Relaxed crystal structures

Mg3ZrO5 (P42/mmc), relaxed in r2SCAN:
{"group": "P4_2/mmc", "cell": {"a": 3.19, "c": 21.757}, "sites": [["Mg", "2e", 0, 0, 0.25], ["Mg", "4h", 0.5, 0.5, 0.1433], ["Zr", "2c", 0, 0.5, 0], ["O", "2d", 0, 0.5, 0.5], ["O", "4i", 0, 0.5, 0.0908], ["O", "4i", 0, 0.5, 0.3033]]}

Mg3ZrO5 (Cmcm), relaxed in r2SCAN:
{"group": "Cmcm", "cell": {"a": 2.961, "b": 9.8, "c": 12.397}, "sites": [["Mg", "4a", 0, 0, 0], ["Mg", "8f", 0, 0.2636, 0.1026], ["Zr", "4c", 0, 0.5179, 0.25], ["O", "4c", 0, 0.1671, 0.25], ["O", "8f", 0, 0.3638, 0.5517], ["O", "8f", 0, 0.086, 0.6489]]}

Mg3ZrO5 (C2/m), relaxed in r2SCAN:
{"group": "C2/m", "cell": {"a": 5.406, "b": 15.227, "c": 5.323, "beta": 112.23}, "sites": [["Mg", "2a", 0, 0, 0], ["Mg", "4g", 0, 0.1944, 0], ["Zr", "4g", 0, 0.3953, 0], ["Mg", "2d", 0, 0.5, 0.5], ["Mg", "4h", 0, 0.2928, 0.5], ["O", "4i", 0.2784, 0, 0.7733], ["O", "8j", 0.2723, 0.2085, 0.7596], ["O", "8j", 0.2352, 0.4007, 0.769]]}

Mg3ZrO5 (C2/m), relaxed in r2SCAN:
{"group": "C2/m", "cell": {"a": 9.832, "b": 2.98, "c": 12.186, "beta": 93.26}, "sites": [["Mg", "2a", 0, 0, 0], ["Mg", "4i", 0.733, 0, 0.1042], ["Mg", "4i", 0.4771, 0, 0.207], ["Mg", "2d", 0, 0.5, 0.5], ["Zr", "4i", 0.2333, 0, 0.3593], ["O", "4i", 0.368, 0, 0.0532], ["O", "4i", 0.1027, 0, 0.1561], ["O", "4i", 0.8312, 0, 0.2575], ["O", "4i", 0.585, 0, 0.3543], ["O", "4i", 0.8495, 0, 0.4649]]}

Mg3ZrO5 (C2/m), relaxed in r2SCAN:
{"group": "C2/m", "cell": {"a": 9.852, "b": 2.989, "c": 48.286, "beta": 94.03}, "sites": [["Mg", "2a", 0, 0, 0], ["Mg", "4i", 0.7362, 0, 0.0263], ["Mg", "4i", 0.4724, 0, 0.0526], ["Mg", "4i", 0.2086, 0, 0.0789], ["Mg", "4i", 0.9449, 0, 0.1051], ["Mg", "4i", 0.681, 0, 0.1315], ["Mg", "4i", 0.4169, 0, 0.1576], ["Mg", "4i", 0.1518, 0, 0.1841], ["Mg", "4i", 0.8976, 0, 0.2099], ["Mg", "4i", 0.9248, 0, 0.2837], ["Mg", "4i", 0.9503, 0, 0.3559], ["Mg", "4i", 0.9752, 0, 0.4279], ["Mg", "2c", 0, 0, 0.5], ["Zr", "4i", 0.6562, 0, 0.2484], ["Zr", "4i", 0.1935, 0, 0.3198], ["Zr", "4i", 0.7072, 0, 0.3919], ["Zr", "4i", 0.2431, 0, 0.464], ["O", "4i", 0.3681, 0, 0.0131], ["O", "4i", 0.1043, 0, 0.0394], ["O", "4i", 0.8405, 0, 0.0657], ["O", "4i", 0.5767, 0, 0.092], ["O", "4i", 0.3128, 0, 0.1183], ["O", "4i", 0.0491, 0, 0.1445], ["O", "4i", 0.786, 0, 0.1711], ["O", "4i", 0.5222, 0, 0.1972], ["O", "4i", 0.2524, 0, 0.2227], ["O", "4i", 0.008, 0, 0.2472], ["O", "4i", 0.2729, 0, 0.2749], ["O", "4i", 0.8409, 0, 0.3199], ["O", "4i", 0.0596, 0, 0.3919], ["O", "4i", 0.8907, 0, 0.464], ["O", "4i", 0.5751, 0, 0.2934], ["O", "4i", 0.5943, 0, 0.346], ["O", "4i", 0.306, 0, 0.3657], ["O", "4i", 0.3242, 0, 0.4182], ["O", "4i", 0.6261, 0, 0.4377], ["O", "4i", 0.6442, 0, 0.4902]]}

Mg3ZrO5 (P21/c), relaxed in r2SCAN:
{"group": "P2_1/c", "cell": {"a": 24.749, "b": 5.919, "c": 5.22, "beta": 88.75}, "sites": [["Zr", "4e", 0.0535, 0.0768, 0.6434], ["Zr", "4e", 0.1516, 0.5732, 0.6341], ["Mg", "4e", 0.2547, 0.1309, 0.9374], ["Mg", "4e", 0.2552, 0.6226, 0.956], ["Mg", "4e", 0.3529, 0.1236, 0.2669], ["Mg", "4e", 0.3532, 0.6261, 0.2693], ["Mg", "4e", 0.451, 0.125, 0.5893], ["Mg", "4e", 0.4511, 0.625, 0.5895], ["O", "4e", 0.0078, 0.1509, 0.3174], ["O", "4e", 0.098, 0.1428, 0.9668], ["O", "4e", 0.108, 0.6412, 0.9681], ["O", "4e", 0.2108, 0.1162, 0.2694], ["O", "4e", 0.2036, 0.6437, 0.3119], ["O", "4e", 0.3037, 0.1233, 0.6083], ["O", "4e", 0.3044, 0.6265, 0.6066], ["O", "4e", 0.4018, 0.1255, 0.9286], ["O", "4e", 0.4022, 0.6246, 0.9289], ["O", "4e", 0.5, 0.125, 0.2497]]}

Mg3ZrO5 (Pc), relaxed in r2SCAN:
{"group": "Pc", "cell": {"a": 24.655, "b": 5.918, "c": 5.183, "beta": 90.31}, "sites": [["Zr", "2a", 0.054, 0.1816, 0.667], ["Zr", "2a", 0.1529, 0.6804, 0.6711], ["Zr", "2a", 0.2531, 0.182, 0.675], ["Zr", "2a", 0.3519, 0.6862, 0.6745], ["Mg", "2a", 0.4509, 0.1296, 0.6639], ["Mg", "2a", 0.4633, 0.6222, 0.6582], ["Mg", "2a", 0.5552, 0.1209, -0.0043], ["Mg", "2a", 0.557, 0.6286, -0.0024], ["Mg", "2a", 0.6546, 0.1248, 0.331], ["Mg", "2a", 0.6545, 0.6253, 0.3323], ["Mg", "2a", 0.7529, 0.1251, 0.6664], ["Mg", "2a", 0.753, 0.6249, 0.6665], ["Mg", "2a", 0.8513, 0.1238, 0.0002], ["Mg", "2a", 0.8515, 0.6264, 0.0022], ["Mg", "2a", 0.95, 0.1272, 0.3266], ["Mg", "2a", 0.9499, 0.6192, 0.345], ["O", "2a", 0.0017, 0.1068, 0.9789], ["O", "2a", 0.9945, 0.633, 0.0186], ["O", "2a", 0.0978, 0.1072, 0.3354], ["O", "2a", 0.1077, 0.6034, 0.3437], ["O", "2a", 0.208, 0.1075, 0.0027], ["O", "2a", 0.1984, 0.6067, 0.0009], ["O", "2a", 0.2989, 0.1001, 0.3521], ["O", "2a", 0.3086, 0.6053, 0.3381], ["O", "2a", 0.4114, 0.137, 0.0124], ["O", "2a", 0.4066, 0.6059, 0.9722], ["O", "2a", 0.5064, 0.1264, 0.3328], ["O", "2a", 0.5076, 0.6256, 0.3259], ["O", "2a", 0.6055, 0.1242, 0.6643], ["O", "2a", 0.6053, 0.6255, 0.664], ["O", "2a", 0.7039, 0.1251, -0.0012], ["O", "2a", 0.7038, 0.6249, -0.0009], ["O", "2a", 0.8021, 0.1253, 0.3336], ["O", "2a", 0.8025, 0.6246, 0.3339], ["O", "2a", 0.9005, 0.1236, 0.6692], ["O", "2a", 0.901, 0.6267, 0.6679]]}

Mg3ZrO5 (Pmma), relaxed in r2SCAN:
{"group": "Pmma", "cell": {"a": 4.109, "b": 4.143, "c": 46.498}, "sites": [["Zr", "2e", 0.25, 0, 0.028], ["Zr", "2f", 0.25, 0.5, 0.0834], ["Zr", "2f", 0.75, 0.5, 0.1392], ["Zr", "2e", 0.75, 0, 0.1935], ["O", "2e", 0.75, 0, 0.0179], ["O", "2f", 0.25, 0.5, 0.0378], ["O", "2e", 0.25, 0, 0.0736], ["O", "2f", 0.75, 0.5, 0.0935], ["O", "2f", 0.25, 0.5, 0.1292], ["O", "2e", 0.75, 0, 0.1485], ["O", "2f", 0.75, 0.5, 0.1853], ["O", "2e", 0.25, 0, 0.2014], ["Mg", "2e", 0.25, 0, 0.245], ["Mg", "2f", 0.75, 0.5, 0.2491], ["O", "2e", 0.75, 0, 0.243], ["O", "2f", 0.25, 0.5, 0.2502], ["Mg", "2e", 0.75, 0, 0.2947], ["Mg", "2f", 0.25, 0.5, 0.2936], ["O", "2e", 0.25, 0, 0.294], ["O", "2f", 0.75, 0.5, 0.2939], ["Mg", "2e", 0.25, 0, 0.3397], ["Mg", "2f", 0.75, 0.5, 0.3399], ["O", "2e", 0.75, 0, 0.3398], ["O", "2f", 0.25, 0.5, 0.3399], ["Mg", "2e", 0.75, 0, 0.3856], ["Mg", "2f", 0.25, 0.5, 0.3856], ["O", "2e", 0.25, 0, 0.3856], ["O", "2f", 0.75, 0.5, 0.3856], ["Mg", "2e", 0.25, 0, 0.4314], ["Mg", "2f", 0.75, 0.5, 0.4314], ["O", "2e", 0.75, 0, 0.4314], ["O", "2f", 0.25, 0.5, 0.4314], ["Mg", "2e", 0.75, 0, 0.4771], ["Mg", "2f", 0.25, 0.5, 0.4771], ["O", "2e", 0.25, 0, 0.4771], ["O", "2f", 0.75, 0.5, 0.4771]]}

Mg3ZrO5 (P-1), relaxed in r2SCAN:
{"group": "P-1", "cell": {"a": 24.86, "b": 5.959, "c": 5.234, "alpha": 89.43, "beta": 96.06, "gamma": 90.45}, "sites": [["Zr", "2i", -0.0025, 0.6708, 0.2582], ["Zr", "2i", 0.0957, 0.1673, 0.2839], ["Zr", "2i", 0.1005, 0.8307, 0.8195], ["Zr", "2i", 0.2012, 0.6307, 0.5906], ["Mg", "2i", 0.2106, 0.1164, 0.5959], ["Mg", "2i", 0.2026, 0.345, 0.1025], ["Mg", "2i", 0.3023, 0.1132, -0.0031], ["Mg", "2i", 0.3026, 0.6202, -0.0044], ["Mg", "2i", 0.3067, 0.3662, 0.4872], ["Mg", "2i", 0.3048, 0.8721, 0.4774], ["Mg", "2i", 0.4026, 0.1221, 0.3689], ["Mg", "2i", 0.4024, 0.6211, 0.369], ["Mg", "2i", 0.4018, 0.3714, 0.8707], ["Mg", "2i", 0.4016, 0.871, 0.8683], ["Mg", "2i", 0.4999, 0.125, 0.7507], ["Mg", "2i", 0.4998, 0.6249, 0.7502], ["O", "2i", 0.0547, 0.108, 0.6073], ["O", "2i", 0.0539, 0.8841, 0.1175], ["O", "2i", 0.0448, 0.6113, 0.6012], ["O", "2i", 0.0451, 0.3939, 0.1005], ["O", "2i", 0.1434, 0.0997, 0.9939], ["O", "2i", 0.1492, 0.8942, 0.5081], ["O", "2i", 0.1575, 0.5976, 0.9035], ["O", "2i", 0.1618, 0.3551, 0.4224], ["O", "2i", 0.2583, 0.1297, 0.3072], ["O", "2i", 0.2559, 0.6045, 0.3131], ["O", "2i", 0.252, 0.366, 0.804], ["O", "2i", 0.2568, 0.8634, 0.7724], ["O", "2i", 0.3535, 0.1205, 0.6817], ["O", "2i", 0.3531, 0.6186, 0.6794], ["O", "2i", 0.3535, 0.3709, 0.1768], ["O", "2i", 0.3525, 0.8683, 0.1773], ["O", "2i", 0.4511, 0.1228, 0.0604], ["O", "2i", 0.4511, 0.6237, 0.0597], ["O", "2i", 0.4512, 0.3731, 0.5594], ["O", "2i", 0.4509, 0.8732, 0.5588]]}

Mg3ZrO5 (Pc), relaxed in r2SCAN+rVV10:
{"group": "Pc", "cell": {"a": 24.609, "b": 5.901, "c": 5.169, "beta": 90.31}, "sites": [["Zr", "2a", 0.054, 0.1828, 0.667], ["Zr", "2a", 0.1529, 0.6817, 0.6711], ["Zr", "2a", 0.2531, 0.1833, 0.6751], ["Zr", "2a", 0.3519, 0.6877, 0.6743], ["Mg", "2a", 0.451, 0.1297, 0.6619], ["Mg", "2a", 0.4632, 0.6221, 0.6562], ["Mg", "2a", 0.5552, 0.121, -0.0062], ["Mg", "2a", 0.5569, 0.6285, -0.0044], ["Mg", "2a", 0.6546, 0.1248, 0.3291], ["Mg", "2a", 0.6545, 0.6253, 0.3304], ["Mg", "2a", 0.7529, 0.1251, 0.6646], ["Mg", "2a", 0.753, 0.6249, 0.6647], ["Mg", "2a", 0.8513, 0.1238, -0.0014], ["Mg", "2a", 0.8514, 0.6264, 0.0005], ["Mg", "2a", 0.9501, 0.1274, 0.3248], ["Mg", "2a", 0.9498, 0.6194, 0.3434], ["O", "2a", 0.0016, 0.1072, 0.9791], ["O", "2a", 0.9946, 0.632, 0.0165], ["O", "2a", 0.098, 0.1051, 0.3367], ["O", "2a", 0.1074, 0.6015, 0.3449], ["O", "2a", 0.2079, 0.1059, 0.002], ["O", "2a", 0.1985, 0.6051, 0.0001], ["O", "2a", 0.2992, 0.0979, 0.3538], ["O", "2a", 0.3084, 0.6031, 0.3394], ["O", "2a", 0.4113, 0.1363, 0.0098], ["O", "2a", 0.4067, 0.606, 0.9716], ["O", "2a", 0.5064, 0.1263, 0.3308], ["O", "2a", 0.5076, 0.6257, 0.324], ["O", "2a", 0.6055, 0.1242, 0.6624], ["O", "2a", 0.6053, 0.6255, 0.662], ["O", "2a", 0.7039, 0.1251, -0.003], ["O", "2a", 0.7038, 0.6249, -0.0027], ["O", "2a", 0.8021, 0.1253, 0.3319], ["O", "2a", 0.8025, 0.6246, 0.3321], ["O", "2a", 0.9005, 0.1238, 0.6676], ["O", "2a", 0.9009, 0.6267, 0.6663]]}

Mg3ZrO5 (C2/m), relaxed in r2SCAN+rVV10:
{"group": "C2/m", "cell": {"a": 9.825, "b": 2.984, "c": 48.166, "beta": 94.04}, "sites": [["Mg", "2a", 0, 0, 0], ["Mg", "4i", 0.7362, 0, 0.0263], ["Mg", "4i", 0.4725, 0, 0.0526], ["Mg", "4i", 0.2087, 0, 0.0789], ["Mg", "4i", 0.945, 0, 0.1052], ["Mg", "4i", 0.6812, 0, 0.1316], ["Mg", "4i", 0.4171, 0, 0.1577], ["Mg", "4i", 0.1519, 0, 0.1841], ["Mg", "4i", 0.8973, 0, 0.21], ["Mg", "4i", 0.9244, 0, 0.2837], ["Mg", "4i", 0.95, 0, 0.3559], ["Mg", "4i", 0.975, 0, 0.4279], ["Mg", "2c", 0, 0, 0.5], ["Zr", "4i", 0.6557, 0, 0.2484], ["Zr", "4i", 0.1932, 0, 0.3198], ["Zr", "4i", 0.7069, 0, 0.3919], ["Zr", "4i", 0.2431, 0, 0.464], ["O", "4i", 0.3681, 0, 0.0132], ["O", "4i", 0.1043, 0, 0.0394], ["O", "4i", 0.8406, 0, 0.0657], ["O", "4i", 0.5768, 0, 0.092], ["O", "4i", 0.313, 0, 0.1184], ["O", "4i", 0.0492, 0, 0.1446], ["O", "4i", 0.7862, 0, 0.1711], ["O", "4i", 0.5226, 0, 0.1973], ["O", "4i", 0.2525, 0, 0.2226], ["O", "4i", 0.0072, 0, 0.2472], ["O", "4i", 0.2725, 0, 0.2749], ["O", "4i", 0.841, 0, 0.3199], ["O", "4i", 0.0589, 0, 0.3919], ["O", "4i", 0.8912, 0, 0.464], ["O", "4i", 0.5746, 0, 0.2933], ["O", "4i", 0.5939, 0, 0.346], ["O", "4i", 0.3058, 0, 0.3657], ["O", "4i", 0.3241, 0, 0.4182], ["O", "4i", 0.6259, 0, 0.4377], ["O", "4i", 0.6441, 0, 0.4903]]}

Mg3ZrO5 (Pca21), relaxed in r2SCAN:
{"group": "Pca2_1", "cell": {"a": 5.904, "b": 24.752, "c": 5.181}, "sites": [["Zr", "4a", 0.4309, 0.0499, 0.672], ["Zr", "4a", 0.9323, 0.1486, 0.6703], ["Mg", "4a", 0.8773, 0.2522, 0.3318], ["Mg", "4a", 0.3694, 0.2524, 0.3504], ["Mg", "4a", 0.3765, 0.3505, 0.0102], ["Mg", "4a", 0.8738, 0.3506, 0.0082], ["Mg", "4a", 0.375, 0.4484, 0.677], ["Mg", "4a", 0.875, 0.4486, 0.677], ["O", "4a", 0.3566, 0.0048, 0.0009], ["O", "4a", 0.3529, 0.0952, 0.3465], ["O", "4a", 0.8568, 0.1051, 0.3378], ["O", "4a", 0.8571, 0.2009, 0.9833], ["O", "4a", 0.3827, 0.208, 0.0229], ["O", "4a", 0.3767, 0.3013, 0.6746], ["O", "4a", 0.8737, 0.3017, 0.676], ["O", "4a", 0.3746, 0.3994, 0.3433], ["O", "4a", 0.8753, 0.3998, 0.3431], ["O", "4a", 0.375, 0.5, 0.0109]]}
